Relaxed structures from a DFT study of gaseous YS; name: yttrium monosulfide

They can include metastable forms and fragments. An ion may have rearranged or come apart. Learned potentials proposed many of the starting structures.

The neutral form of YS (1 S and 1 Y atoms, doublet), relaxed in ωB97X-D3(BJ):
2
pbc="F F F"
Y 0.698 0.874 0.143
S -0.698 -0.874 -0.143

The cation of YS (1 S and 1 Y atoms, charge +1, singlet), relaxed in ωB97X-D3(BJ):
2
pbc="F F F"
Y 0.657 0.87 0.128
S -0.657 -0.87 -0.128

The anion of YS (1 S and 1 Y atoms, charge -1, singlet), relaxed in ωB97X-D3(BJ):
2
pbc="F F F"
Y 0.695 0.921 0.136
S -0.695 -0.921 -0.136
